Relaxed structures from a DFT study of Ti substituting for Al at the Σ5 (310)[001] symmetric tilt grain boundary in CsCl-type RuAl

They can include metastable forms and reference structures, such as a clean host or a free molecule. Learned potentials proposed many of the starting structures, and made any amorphous part.

A periodic cell (Al77Ru78Ti), relaxed in r2SCAN with the first 24 atoms held:
156
Lattice="8.9491 0 0 0 9.4332 0 0 0 25.0331" pbc="T T T"
Ru 1.492 8.683 0.612
Ru 4.475 8.683 0.612
Ru 7.458 8.683 0.612
Al 0 4.099 0.861
Al 2.983 4.099 0.861
Al 5.966 4.099 0.861
Ru 1.492 5.923 1.692
Ru 4.475 5.923 1.692
Ru 7.458 5.923 1.692
Al 0 0.98 1.961
Al 2.983 0.98 1.961
Al 5.966 0.98 1.961
Al 0 8.631 23.527
Al 2.983 8.631 23.527
Al 5.966 8.631 23.527
Ru 1.492 3.82 23.87
Ru 4.475 3.82 23.87
Ru 7.458 3.82 23.87
Al 0 1.786 24.472
Al 2.983 1.786 24.472
Al 5.966 1.786 24.472
Ru 0 6.539 24.729
Ru 2.983 6.539 24.729
Ru 5.966 6.539 24.729
Ru 1.492 2.958 2.54
Ru 4.475 2.957 2.54
Ru 7.458 2.958 2.54
Al 0 7.75 2.631
Al 2.983 7.749 2.632
Al 5.967 7.749 2.632
Al 0.001 4.807 3.621
Al 2.983 4.807 3.62
Al 5.967 4.807 3.62
Ru 1.492 0.1 3.684
Ru 4.475 0.099 3.685
Ru 7.458 0.1 3.684
Al 0.001 2.028 4.536
Al 2.982 2.029 4.534
Al 5.969 2.029 4.533
Ru 1.491 6.714 4.485
Ru 4.475 6.713 4.484
Ru 7.458 6.714 4.485
Ru 1.493 3.868 5.485
Ru 4.476 3.868 5.484
Ru 7.458 3.868 5.485
Al 0.001 8.547 5.548
Al 2.982 8.544 5.548
Al 5.968 8.544 5.548
Ru 1.494 1.034 6.426
Ru 4.476 1.036 6.42
Ru 7.459 1.035 6.426
Al 0.001 5.784 6.367
Al 2.985 5.791 6.368
Al 5.967 5.791 6.368
Al 0.002 2.879 7.387
Al 2.986 2.879 7.383
Al 5.967 2.879 7.383
Ru 1.489 7.615 7.416
Ru 4.476 7.619 7.409
Ru 7.463 7.615 7.416
Ru 1.497 4.809 8.237
Ru 4.477 4.812 8.232
Ru 7.457 4.809 8.237
Al 0.002 0.113 8.291
Al 2.991 0.109 8.288
Al 5.962 0.109 8.288
Ru 4.477 1.968 9.345
Al 0.002 6.584 9.28
Al 2.993 6.597 9.289
Al 5.961 6.597 9.288
Ru 1.498 1.968 9.351
Ru 7.456 1.967 9.351
Al 0.002 3.924 10.002
Al 2.998 3.926 10.003
Al 5.957 3.926 10.003
Ru 1.484 8.471 10.196
Ru 4.477 8.477 10.186
Ru 7.471 8.471 10.195
Al 0.003 0.827 11.018
Al 2.991 0.803 11.021
Al 5.964 0.803 11.021
Ru 1.486 5.609 11.319
Ru 4.477 5.61 11.338
Ru 7.467 5.611 11.318
Ti 0.003 7.632 11.972
Al 3.005 7.641 11.966
Al 5.95 7.642 11.967
Ru 0.002 2.912 12.221
Ru 2.991 2.904 12.218
Ru 5.959 2.904 12.217
Ru 1.492 0.781 13.141
Ru 4.477 0.76 13.143
Ru 7.463 0.781 13.141
Al 0.002 5.3 13.388
Al 2.974 5.338 13.371
Al 5.98 5.338 13.371
Ru 1.5 3.51 14.23
Ru 4.476 3.52 14.22
Ru 7.452 3.51 14.229
Al 0.002 8.491 14.497
Al 2.971 8.466 14.475
Al 5.982 8.466 14.475
Ru 1.486 6.495 15.044
Ru 4.477 6.486 15.05
Ru 7.468 6.495 15.045
Al 0.002 1.694 15.164
Al 2.993 1.687 15.162
Al 5.961 1.687 15.161
Al 0.002 4.641 16.143
Al 2.982 4.644 16.138
Al 5.971 4.644 16.138
Ru 1.498 9.344 16.223
Ru 4.477 9.331 16.205
Ru 7.456 9.344 16.222
Ru 1.495 2.726 17.01
Ru 4.477 2.731 17.008
Ru 7.458 2.727 17.01
Al 2.985 7.402 17.049
Al 5.968 7.402 17.049
Al 0.002 7.404 17.054
Ru 1.494 5.567 18.009
Ru 4.476 5.566 18.007
Ru 7.459 5.567 18.01
Al 0.001 0.893 18.077
Al 2.992 0.892 18.072
Al 5.96 0.892 18.072
Al 0.001 3.645 18.892
Al 2.985 3.646 18.891
Al 5.966 3.646 18.892
Ru 1.493 8.396 18.946
Ru 4.475 8.395 18.946
Ru 7.458 8.396 18.946
Ru 1.494 1.814 19.933
Ru 4.475 1.815 19.933
Ru 7.456 1.814 19.933
Al 0.001 6.548 19.91
Al 2.985 6.547 19.909
Al 5.966 6.547 19.91
Ru 1.492 4.612 20.761
Ru 4.475 4.612 20.761
Ru 7.458 4.612 20.761
Al 0 9.321 20.818
Al 2.984 9.32 20.818
Al 5.966 9.32 20.818
Al 0 2.829 21.819
Al 2.983 2.83 21.821
Al 5.966 2.83 21.821
Ru 1.492 7.451 21.868
Ru 4.475 7.451 21.869
Ru 7.458 7.451 21.869
Al 0 5.49 22.532
Al 2.983 5.49 22.532
Al 5.966 5.49 22.532
Ru 1.492 0.954 22.7
Ru 4.475 0.954 22.7
Ru 7.458 0.954 22.7

A periodic cell (Al77Ru78Ti), relaxed in r2SCAN with the first 24 atoms held:
156
Lattice="8.9491 0 0 0 9.4332 0 0 0 25.0331" pbc="T T T"
Ru 1.492 8.683 0.612
Ru 4.475 8.683 0.612
Ru 7.458 8.683 0.612
Al 0 4.099 0.861
Al 2.983 4.099 0.861
Al 5.966 4.099 0.861
Ru 1.492 5.923 1.692
Ru 4.475 5.923 1.692
Ru 7.458 5.923 1.692
Al 0 0.98 1.961
Al 2.983 0.98 1.961
Al 5.966 0.98 1.961
Al 0 8.631 23.527
Al 2.983 8.631 23.527
Al 5.966 8.631 23.527
Ru 1.492 3.82 23.87
Ru 4.475 3.82 23.87
Ru 7.458 3.82 23.87
Al 0 1.786 24.472
Al 2.983 1.786 24.472
Al 5.966 1.786 24.472
Ru 0 6.539 24.729
Ru 2.983 6.539 24.729
Ru 5.966 6.539 24.729
Ru 1.491 2.959 2.54
Ru 4.475 2.959 2.54
Ru 7.458 2.959 2.541
Al 0 7.751 2.63
Al 2.983 7.751 2.63
Al 5.966 7.751 2.63
Al 0 4.809 3.619
Al 2.983 4.809 3.619
Al 5.966 4.809 3.619
Ru 1.492 0.103 3.684
Ru 4.475 0.103 3.684
Ru 7.457 0.103 3.684
Al 0.001 2.032 4.535
Al 2.984 2.033 4.534
Al 5.967 2.033 4.534
Ru 1.491 6.717 4.483
Ru 4.474 6.717 4.483
Ru 7.458 6.717 4.483
Ru 1.492 3.873 5.485
Ru 4.475 3.873 5.485
Ru 7.458 3.873 5.485
Al 0 8.553 5.544
Al 2.983 8.553 5.544
Al 5.967 8.553 5.544
Ru 1.493 1.042 6.424
Ru 4.476 1.043 6.424
Ru 7.459 1.042 6.424
Al 0.001 5.795 6.365
Al 2.984 5.796 6.365
Al 5.967 5.796 6.365
Al 0.002 2.89 7.385
Al 2.984 2.89 7.385
Al 5.968 2.89 7.385
Ru 1.492 7.625 7.403
Ru 4.476 7.626 7.403
Ru 7.459 7.625 7.403
Ru 1.493 4.825 8.234
Ru 4.477 4.825 8.231
Ru 7.46 4.825 8.234
Al 0.002 0.118 8.293
Al 2.986 0.117 8.293
Al 5.967 0.117 8.293
Ru 1.494 1.985 9.345
Ru 4.477 1.986 9.345
Ru 7.46 1.985 9.345
Al 0.002 6.606 9.291
Al 2.986 6.607 9.29
Al 5.967 6.607 9.29
Al 0.002 3.944 10.005
Al 2.986 3.946 10.003
Al 5.968 3.946 10.003
Ru 1.494 8.481 10.171
Ru 4.477 8.483 10.173
Ru 7.46 8.481 10.171
Al 0.003 0.807 11.007
Al 2.986 0.804 11.005
Al 5.969 0.804 11.005
Ru 1.494 5.609 11.342
Ru 4.476 5.615 11.331
Ru 7.459 5.608 11.343
Al 0.002 7.651 11.94
Al 2.983 7.653 11.943
Al 5.971 7.653 11.943
Ru 0 2.902 12.21
Ru 2.998 2.898 12.2
Ru 5.952 2.899 12.2
Ru 1.499 0.732 13.127
Ru 4.478 0.744 13.128
Ru 7.456 0.732 13.127
Al 0.002 5.353 13.378
Al 2.998 5.352 13.374
Al 5.955 5.352 13.373
Ru 1.509 3.526 14.199
Ru 4.476 3.509 14.208
Ru 7.443 3.526 14.198
Al 0.002 8.423 14.465
Al 2.996 8.434 14.47
Al 5.957 8.434 14.47
Al 2.982 1.678 15.148
Al 5.971 1.678 15.148
Ru 1.499 6.464 15.075
Ru 4.477 6.463 15.084
Ru 7.455 6.464 15.074
Ti 0.002 1.711 15.225
Al 0.002 4.611 16.139
Al 2.989 4.616 16.143
Al 5.964 4.617 16.143
Ru 1.497 9.305 16.2
Ru 4.477 9.324 16.197
Ru 7.456 9.305 16.2
Ru 1.505 2.719 17.03
Ru 4.477 2.708 17.004
Ru 7.448 2.719 17.03
Al 0.001 7.387 17.063
Al 2.994 7.388 17.069
Al 5.958 7.388 17.069
Ru 7.458 5.55 18.01
Ru 1.494 5.55 18.01
Ru 4.476 5.55 18.015
Al 0.001 0.873 18.065
Al 2.992 0.87 18.065
Al 5.96 0.871 18.066
Al 0.001 3.643 18.904
Al 3.001 3.64 18.911
Al 5.95 3.64 18.911
Ru 1.49 8.39 18.948
Ru 7.46 8.39 18.948
Ru 4.476 8.386 18.954
Ru 1.494 1.806 19.922
Ru 4.475 1.8 19.932
Ru 7.457 1.806 19.923
Al 0.001 6.538 19.908
Al 2.982 6.539 19.911
Al 5.968 6.54 19.911
Ru 1.493 4.606 20.766
Ru 4.475 4.61 20.775
Ru 7.457 4.607 20.766
Al 0.001 9.318 20.821
Al 2.981 9.315 20.819
Al 5.969 9.316 20.819
Al 0.001 2.822 21.814
Al 2.984 2.823 21.817
Al 5.966 2.824 21.817
Ru 1.491 7.447 21.87
Ru 4.475 7.447 21.872
Ru 7.459 7.447 21.871
Al 0 5.486 22.533
Al 2.981 5.488 22.536
Al 5.969 5.488 22.536
Ru 1.492 0.953 22.7
Ru 4.475 0.952 22.702
Ru 7.458 0.953 22.7

A periodic cell (Al77Ru78Ti), relaxed in r2SCAN with the first 24 atoms held:
156
Lattice="8.9491 0 0 0 9.4332 0 0 0 25.0331" pbc="T T T"
Ru 1.492 8.683 0.612
Ru 4.475 8.683 0.612
Ru 7.458 8.683 0.612
Al 0 4.099 0.861
Al 2.983 4.099 0.861
Al 5.966 4.099 0.861
Ru 1.492 5.923 1.692
Ru 4.475 5.923 1.692
Ru 7.458 5.923 1.692
Al 0 0.98 1.961
Al 2.983 0.98 1.961
Al 5.966 0.98 1.961
Al 0 8.631 23.527
Al 2.983 8.631 23.527
Al 5.966 8.631 23.527
Ru 1.492 3.82 23.87
Ru 4.475 3.82 23.87
Ru 7.458 3.82 23.87
Al 0 1.786 24.472
Al 2.983 1.786 24.472
Al 5.966 1.786 24.472
Ru 0 6.539 24.729
Ru 2.983 6.539 24.729
Ru 5.966 6.539 24.729
Ru 1.491 2.958 2.543
Ru 4.475 2.959 2.543
Ru 7.458 2.958 2.543
Al 0 7.749 2.634
Al 2.982 7.749 2.632
Al 5.967 7.75 2.632
Al 0.001 4.808 3.621
Al 2.98 4.806 3.624
Al 5.97 4.806 3.623
Ru 1.492 0.102 3.682
Ru 4.475 0.105 3.676
Ru 7.457 0.103 3.683
Al 0.001 2.029 4.543
Al 2.982 2.029 4.541
Al 5.969 2.029 4.54
Ru 1.491 6.716 4.49
Ru 4.475 6.71 4.481
Ru 7.459 6.716 4.489
Ru 1.489 3.874 5.495
Ru 4.476 3.869 5.486
Ru 7.462 3.874 5.494
Al 0.001 8.558 5.536
Al 3.002 8.557 5.527
Al 5.949 8.556 5.527
Ru 1.495 1.033 6.434
Ru 4.476 1.033 6.43
Ru 7.457 1.033 6.434
Al 0.001 5.797 6.372
Al 2.992 5.788 6.366
Al 5.959 5.788 6.366
Al 0.001 2.871 7.391
Al 2.997 2.874 7.386
Al 5.955 2.874 7.386
Ru 1.512 7.634 7.383
Ru 4.476 7.617 7.415
Ru 7.441 7.634 7.384
Ru 1.5 4.798 8.236
Ru 4.476 4.826 8.246
Ru 7.452 4.798 8.236
Al 0.002 0.102 8.309
Al 2.989 0.112 8.308
Al 5.964 0.112 8.308
Ti 0.002 6.633 9.215
Al 2.976 6.606 9.305
Al 5.977 6.606 9.304
Ru 1.498 1.98 9.355
Ru 4.477 1.98 9.351
Ru 7.456 1.98 9.356
Al 0.002 3.929 10.021
Al 2.993 3.939 10.02
Al 5.961 3.939 10.02
Ru 1.502 8.496 10.2
Ru 4.477 8.476 10.19
Ru 7.451 8.496 10.2
Al 0.003 0.813 11.021
Al 2.999 0.811 11.024
Al 5.956 0.811 11.024
Ru 1.494 5.607 11.348
Ru 7.459 5.607 11.348
Ru 4.477 5.609 11.355
Al 0.002 7.645 11.964
Al 2.987 7.643 11.966
Al 5.966 7.643 11.966
Ru -0.001 2.902 12.226
Ru 2.988 2.901 12.223
Ru 5.963 2.901 12.223
Ru 1.497 0.752 13.137
Ru 4.477 0.755 13.146
Ru 7.457 0.752 13.137
Al 0.002 5.336 13.383
Al 2.987 5.335 13.386
Al 5.967 5.335 13.387
Ru 1.493 3.511 14.223
Ru 4.476 3.51 14.227
Ru 7.458 3.511 14.224
Al 0.002 8.452 14.48
Al 2.985 8.452 14.483
Al 5.968 8.452 14.483
Ru 1.494 6.475 15.063
Ru 4.477 6.475 15.068
Ru 7.46 6.475 15.064
Al 0.002 1.68 15.155
Al 2.985 1.68 15.159
Al 5.968 1.68 15.159
Al 0.002 4.627 16.146
Al 2.984 4.627 16.148
Al 5.969 4.627 16.148
Ru 1.493 9.329 16.208
Ru 4.477 9.329 16.21
Ru 7.46 9.329 16.208
Ru 1.494 2.717 17.009
Ru 4.476 2.717 17.011
Ru 7.46 2.717 17.009
Al 0.002 7.4 17.058
Al 2.984 7.4 17.06
Al 5.968 7.4 17.06
Ru 1.493 5.56 18.013
Ru 4.476 5.56 18.013
Ru 7.46 5.56 18.012
Al 0.002 0.881 18.069
Al 2.984 0.88 18.07
Al 5.968 0.881 18.07
Al 0.001 3.638 18.892
Al 2.983 3.638 18.892
Al 5.968 3.638 18.892
Ru 1.492 8.39 18.95
Ru 7.458 8.39 18.95
Ru 4.475 8.39 18.95
Ru 1.492 1.808 19.931
Ru 4.475 1.809 19.93
Ru 7.458 1.808 19.931
Al 0.001 6.543 19.913
Al 2.984 6.543 19.912
Al 5.967 6.543 19.912
Ru 1.492 4.608 20.762
Ru 4.475 4.608 20.762
Ru 7.458 4.608 20.762
Al 0 9.317 20.819
Al 2.983 9.317 20.819
Al 5.966 9.317 20.819
Al 0 2.826 21.819
Al 2.984 2.826 21.819
Al 5.966 2.826 21.819
Ru 1.492 7.448 21.871
Ru 4.475 7.448 21.871
Ru 7.458 7.448 21.871
Al 0 5.487 22.533
Al 2.984 5.487 22.533
Al 5.966 5.487 22.533
Ru 1.492 0.953 22.7
Ru 4.475 0.953 22.7
Ru 7.458 0.953 22.7

A periodic cell (Al77Ru78Ti), relaxed in r2SCAN with the first 24 atoms held:
156
Lattice="8.9491 0 0 0 9.4332 0 0 0 25.0331" pbc="T T T"
Ru 1.492 8.683 0.612
Ru 4.475 8.683 0.612
Ru 7.458 8.683 0.612
Al 0 4.099 0.861
Al 2.983 4.099 0.861
Al 5.966 4.099 0.861
Ru 1.492 5.923 1.692
Ru 4.475 5.923 1.692
Ru 7.458 5.923 1.692
Al 0 0.98 1.961
Al 2.983 0.98 1.961
Al 5.966 0.98 1.961
Al 0 8.631 23.527
Al 2.983 8.631 23.527
Al 5.966 8.631 23.527
Ru 1.492 3.82 23.87
Ru 4.475 3.82 23.87
Ru 7.458 3.82 23.87
Al 0 1.786 24.472
Al 2.983 1.786 24.472
Al 5.966 1.786 24.472
Ru 0 6.539 24.729
Ru 2.983 6.539 24.729
Ru 5.966 6.539 24.729
Ru 1.492 2.959 2.542
Ru 4.475 2.959 2.54
Ru 7.458 2.96 2.542
Al 0 7.75 2.632
Al 2.982 7.751 2.63
Al 5.967 7.751 2.63
Al 0 4.809 3.622
Al 2.982 4.81 3.619
Al 5.967 4.81 3.619
Ru 1.491 0.102 3.683
Ru 4.475 0.103 3.684
Ru 7.458 0.102 3.683
Al 0.001 2.031 4.535
Al 2.983 2.033 4.535
Al 5.967 2.033 4.535
Ru 1.491 6.716 4.485
Ru 4.475 6.718 4.481
Ru 7.458 6.716 4.485
Ru 1.492 3.875 5.489
Ru 4.475 3.876 5.48
Ru 7.458 3.875 5.489
Al 0.001 8.552 5.548
Al 2.982 8.551 5.544
Al 5.968 8.551 5.543
Ru 1.496 1.041 6.425
Ru 4.476 1.042 6.423
Ru 7.455 1.041 6.424
Al 0.001 5.796 6.366
Al 2.988 5.793 6.362
Al 5.963 5.793 6.362
Al 0.001 2.888 7.361
Al 2.998 2.898 7.375
Al 5.954 2.898 7.375
Ru 1.495 7.618 7.41
Ru 4.476 7.616 7.399
Ru 7.457 7.618 7.41
Ru 4.476 4.831 8.249
Al 0.002 0.103 8.285
Al 3 0.098 8.287
Al 5.952 0.099 8.287
Ru 1.49 4.828 8.256
Ru 7.464 4.828 8.256
Ru 1.507 1.975 9.306
Ru 7.447 1.975 9.306
Al 0.002 6.64 9.306
Al 2.991 6.628 9.301
Al 5.961 6.627 9.301
Ru 4.477 1.994 9.352
Ti 0.002 3.894 10.045
Al 2.994 3.954 10.026
Al 5.959 3.954 10.026
Ru 1.497 8.505 10.185
Ru 4.477 8.499 10.184
Ru 7.457 8.505 10.185
Al 0.003 0.837 10.988
Al 2.989 0.825 11.008
Al 5.966 0.825 11.008
Ru 4.476 5.635 11.35
Ru 1.5 5.66 11.346
Ru 7.453 5.66 11.346
Al 0.002 7.695 11.966
Al 2.993 7.687 11.967
Al 5.96 7.687 11.967
Ru 2.992 2.908 12.225
Ru 5.958 2.908 12.224
Ru 0.001 2.883 12.276
Ru 1.494 0.72 13.123
Ru 4.478 0.734 13.131
Ru 7.461 0.719 13.123
Al 0.002 5.343 13.371
Al 2.99 5.344 13.379
Al 5.962 5.344 13.379
Ru 1.502 3.517 14.237
Ru 4.476 3.507 14.229
Ru 7.449 3.517 14.237
Al 0.002 8.442 14.489
Al 2.988 8.442 14.491
Al 5.965 8.442 14.491
Ru 1.494 6.465 15.065
Ru 4.476 6.466 15.075
Ru 7.459 6.465 15.064
Al 0.002 1.676 15.152
Al 2.985 1.672 15.151
Al 5.969 1.672 15.151
Al 0.002 4.624 16.151
Al 2.988 4.624 16.155
Al 5.965 4.624 16.155
Ru 1.493 9.326 16.209
Ru 4.477 9.327 16.212
Ru 7.46 9.326 16.209
Ru 1.494 2.712 17.009
Ru 4.476 2.711 17.009
Ru 7.459 2.712 17.009
Al 0.002 7.396 17.062
Al 2.983 7.397 17.064
Al 5.969 7.397 17.064
Ru 1.493 5.558 18.014
Ru 4.476 5.558 18.017
Ru 7.459 5.557 18.014
Al 0.002 0.879 18.071
Al 2.984 0.879 18.071
Al 5.968 0.879 18.071
Al 0.001 3.635 18.891
Al 2.984 3.635 18.892
Al 5.967 3.635 18.892
Ru 1.492 8.39 18.951
Ru 4.475 8.389 18.951
Ru 7.459 8.39 18.951
Ru 1.492 1.808 19.931
Ru 4.475 1.807 19.931
Ru 7.458 1.808 19.931
Al 0.001 6.542 19.913
Al 2.983 6.543 19.914
Al 5.968 6.542 19.914
Ru 1.492 4.607 20.762
Ru 4.475 4.607 20.762
Ru 7.458 4.607 20.762
Al 0 9.317 20.82
Al 2.983 9.317 20.82
Al 5.967 9.317 20.82
Al 0 2.826 21.82
Al 2.983 2.826 21.819
Al 5.966 2.826 21.819
Ru 1.492 7.448 21.872
Ru 4.475 7.448 21.871
Ru 7.458 7.448 21.871
Al 0 5.487 22.533
Al 2.983 5.487 22.533
Al 5.966 5.487 22.533
Ru 1.492 0.953 22.701
Ru 4.475 0.953 22.701
Ru 7.458 0.953 22.701

A periodic cell (Al77Ru78Ti), relaxed in r2SCAN with the first 24 atoms held:
156
Lattice="8.9491 0 0 0 9.4332 0 0 0 25.0331" pbc="T T T"
Ru 1.492 8.683 0.612
Ru 4.475 8.683 0.612
Ru 7.458 8.683 0.612
Al 0 4.099 0.861
Al 2.983 4.099 0.861
Al 5.966 4.099 0.861
Ru 1.492 5.923 1.692
Ru 4.475 5.923 1.692
Ru 7.458 5.923 1.692
Al 0 0.98 1.961
Al 2.983 0.98 1.961
Al 5.966 0.98 1.961
Al 0 8.631 23.527
Al 2.983 8.631 23.527
Al 5.966 8.631 23.527
Ru 1.492 3.82 23.87
Ru 4.475 3.82 23.87
Ru 7.458 3.82 23.87
Al 0 1.786 24.472
Al 2.983 1.786 24.472
Al 5.966 1.786 24.472
Ru 0 6.539 24.729
Ru 2.983 6.539 24.729
Ru 5.966 6.539 24.729
Ru 1.492 2.961 2.539
Ru 4.475 2.962 2.54
Ru 7.458 2.961 2.539
Al 0 7.753 2.628
Al 2.983 7.754 2.627
Al 5.966 7.754 2.627
Al 0.001 4.815 3.617
Al 2.984 4.815 3.617
Al 5.966 4.815 3.617
Ru 1.491 0.108 3.683
Ru 4.475 0.108 3.683
Ru 7.458 0.108 3.683
Al 0.001 2.041 4.532
Al 2.984 2.04 4.532
Al 5.967 2.04 4.532
Ru 1.492 6.725 4.48
Ru 4.475 6.726 4.48
Ru 7.457 6.724 4.48
Ru 1.493 3.884 5.481
Ru 4.476 3.884 5.483
Ru 7.458 3.884 5.481
Al 0.001 8.564 5.541
Al 2.983 8.565 5.539
Al 5.967 8.565 5.539
Ru 1.492 1.058 6.422
Ru 4.476 1.057 6.421
Ru 7.46 1.058 6.421
Al 0.001 5.81 6.359
Al 2.988 5.808 6.363
Al 5.964 5.808 6.363
Al 0.002 2.906 7.383
Al 2.987 2.907 7.384
Al 5.966 2.907 7.384
Ru 1.494 7.642 7.396
Ru 4.476 7.646 7.395
Ru 7.458 7.642 7.396
Ru 1.493 4.842 8.225
Ru 4.477 4.842 8.237
Ru 7.461 4.842 8.225
Al 0.002 0.135 8.291
Al 2.986 0.139 8.291
Al 5.968 0.139 8.291
Ru 1.493 2.011 9.342
Ru 4.477 2.007 9.343
Ru 7.462 2.011 9.342
Al 0.002 6.639 9.272
Al 2.994 6.635 9.275
Al 5.959 6.635 9.275
Al 0.003 3.975 10.011
Al 2.984 3.966 10.009
Al 5.97 3.966 10.009
Ru 1.5 8.511 10.162
Ru 4.477 8.51 10.17
Ru 7.454 8.511 10.162
Al 0.003 0.83 10.999
Al 2.983 0.836 11.006
Al 5.972 0.836 11.006
Ru 1.493 5.678 11.292
Ru 7.46 5.678 11.291
Ru 4.477 5.63 11.354
Al 0.003 7.731 11.942
Al 2.989 7.684 11.944
Al 5.965 7.684 11.944
Ru 0 2.914 12.212
Ru 2.971 2.925 12.22
Ru 5.979 2.925 12.22
Ru 1.496 0.728 13.127
Ru 7.459 0.725 13.127
Ru 4.477 0.755 13.124
Ti 0.002 5.318 13.356
Al 2.945 5.346 13.371
Al 6.009 5.346 13.371
Ru 1.486 3.487 14.249
Ru 4.476 3.515 14.215
Ru 7.465 3.487 14.25
Al 0.002 8.41 14.473
Al 2.985 8.423 14.476
Al 5.968 8.423 14.476
Ru 1.493 6.442 15.131
Ru 4.477 6.448 15.058
Ru 7.46 6.442 15.132
Al 0.002 1.641 15.155
Al 2.994 1.656 15.152
Al 5.959 1.656 15.151
Al 0.002 4.593 16.177
Al 2.993 4.597 16.159
Al 5.96 4.598 16.159
Ru 1.495 9.303 16.202
Ru 4.477 9.307 16.201
Ru 7.459 9.302 16.202
Ru 1.494 2.69 17.016
Ru 4.477 2.692 17.011
Ru 7.458 2.69 17.016
Al 0.002 7.392 17.088
Al 2.997 7.39 17.08
Al 5.956 7.39 17.081
Ru 1.495 5.54 18.027
Ru 4.476 5.541 18.018
Ru 7.457 5.54 18.027
Al 0.002 0.855 18.07
Al 2.985 0.858 18.069
Al 5.966 0.857 18.069
Al 0.001 3.618 18.899
Al 2.986 3.619 18.896
Al 5.964 3.619 18.896
Ru 1.495 8.376 18.959
Ru 4.475 8.379 18.963
Ru 7.456 8.376 18.959
Ru 1.492 1.794 19.933
Ru 4.475 1.794 19.931
Ru 7.458 1.794 19.933
Al 0.001 6.532 19.919
Al 2.986 6.531 19.919
Al 5.965 6.531 19.919
Ru 1.492 4.597 20.767
Ru 4.475 4.598 20.766
Ru 7.458 4.597 20.767
Al 0 9.307 20.822
Al 2.983 9.31 20.825
Al 5.967 9.31 20.825
Al 0 2.819 21.82
Al 2.985 2.819 21.818
Al 5.965 2.819 21.818
Ru 1.492 7.441 21.876
Ru 4.475 7.441 21.878
Ru 7.458 7.442 21.876
Al 0 5.481 22.535
Al 2.983 5.481 22.535
Al 5.967 5.481 22.535
Ru 1.491 0.95 22.703
Ru 4.475 0.949 22.703
Ru 7.458 0.95 22.703
